Relaxed crystal structures

Li7Sn3 (P21/m), relaxed in PBE:
{"group": "P2_1/m", "cell": {"a": 8.526, "b": 4.733, "c": 9.464, "beta": 106.13}, "sites": [["Li", "2e", 0.0058, 0.25, 0.3774], ["Li", "2e", 0.1874, 0.25, 0.1647], ["Li", "2e", 0.201, 0.25, 0.6788], ["Li", "2e", 0.4002, 0.25, 0.9855], ["Li", "2e", 0.3997, 0.25, 0.463], ["Li", "2e", 0.6039, 0.25, 0.2749], ["Li", "2e", 0.9927, 0.25, 0.8701], ["Sn", "2e", 0.5947, 0.25, 0.7739], ["Sn", "2e", 0.8031, 0.25, 0.5665], ["Sn", "2e", 0.805, 0.25, 0.0841]]}

Li8SnAs (R-3m), relaxed in PBE:
{"group": "R-3m", "cell": {"a": 4.565, "c": 27.587}, "sites": [["Sn", "3a", 0, 0, 0], ["As", "3b", 0, 0, 0.5], ["Li", "6c", 0, 0, 0.1001], ["Li", "6c", 0, 0, 0.1951], ["Li", "6c", 0, 0, 0.3046], ["Li", "6c", 0, 0, 0.4005]]}

Li8SnAs (P-3m1), relaxed in PBE:
{"group": "P-3m1", "cell": {"a": 4.547, "c": 19.331}, "sites": [["As", "2d", "1/3", "2/3", 0.1009], ["Sn", "2d", "1/3", "2/3", 0.6813], ["Li", "2d", "1/3", "2/3", 0.9671], ["Li", "2d", "1/3", "2/3", 0.2342], ["Li", "2d", "1/3", "2/3", 0.3718], ["Li", "2d", "1/3", "2/3", 0.535], ["Li", "2d", "1/3", "2/3", 0.8318], ["Li", "2c", 0, 0, 0.1011], ["Li", "2c", 0, 0, 0.2766], ["Li", "2c", 0, 0, 0.4135]]}

Li8SnAs (R-3m), relaxed in PBE:
{"group": "R-3m", "cell": {"a": 4.546, "c": 57.639}, "sites": [["As", "6c", 0, 0, 0.3677], ["Sn", "6c", 0, 0, 0.2284], ["Li", "6c", 0, 0, 0.0315], ["Li", "6c", 0, 0, 0.0844], ["Li", "6c", 0, 0, 0.1272], ["Li", "6c", 0, 0, 0.1798], ["Li", "6c", 0, 0, 0.2776], ["Li", "6c", 0, 0, 0.3228], ["Li", "6c", 0, 0, 0.4143], ["Li", "6c", 0, 0, 0.4614]]}

Li8SnAs (P6/mmm), relaxed in PBE:
{"group": "P6/mmm", "cell": {"a": 4.671, "c": 10.352}, "sites": [["Sn", "1a", 0, 0, 0], ["As", "1b", 0, 0, 0.5], ["Li", "2e", 0, 0, 0.2697], ["Li", "2d", "1/3", "2/3", 0.5], ["Li", "4h", "1/3", "2/3", 0.1206]]}

Li3As (P6/mmm), relaxed in PBE:
{"group": "P6/mmm", "cell": {"a": 4.516, "c": 4.909}, "sites": [["As", "1a", 0, 0, 0], ["Li", "1b", 0, 0, 0.5], ["Li", "2c", "1/3", "2/3", 0]]}

Li8SnAs (P-3m1), no spin, relaxed in PBE:
{"group": "P-3m1", "cell": {"a": 4.533, "c": 19.223}, "sites": [["Sn", "2d", "1/3", "2/3", 0.1153], ["As", "2d", "1/3", "2/3", 0.681], ["Li", "2d", "1/3", "2/3", 0.9648], ["Li", "2d", "1/3", "2/3", 0.2608], ["Li", "2d", "1/3", "2/3", 0.3916], ["Li", "2d", "1/3", "2/3", 0.5457], ["Li", "2d", "1/3", "2/3", 0.8248], ["Li", "2c", 0, 0, 0.0748], ["Li", "2c", 0, 0, 0.2064], ["Li", "2c", 0, 0, 0.355]]}

Li7SnGe (Cmmm), relaxed in PBE:
{"group": "Cmmm", "cell": {"a": 9.492, "b": 13.556, "c": 4.604}, "sites": [["Sn", "4i", 0, 0.3213, 0], ["Ge", "4h", 0.1527, 0, 0.5], ["Li", "2a", 0, 0, 0], ["Li", "2c", 0.5, 0, 0.5], ["Li", "4g", 0.3337, 0, 0], ["Li", "4j", 0, 0.1695, 0.5], ["Li", "8p", 0.1812, 0.1576, 0], ["Li", "8q", 0.3314, 0.1555, 0.5]]}
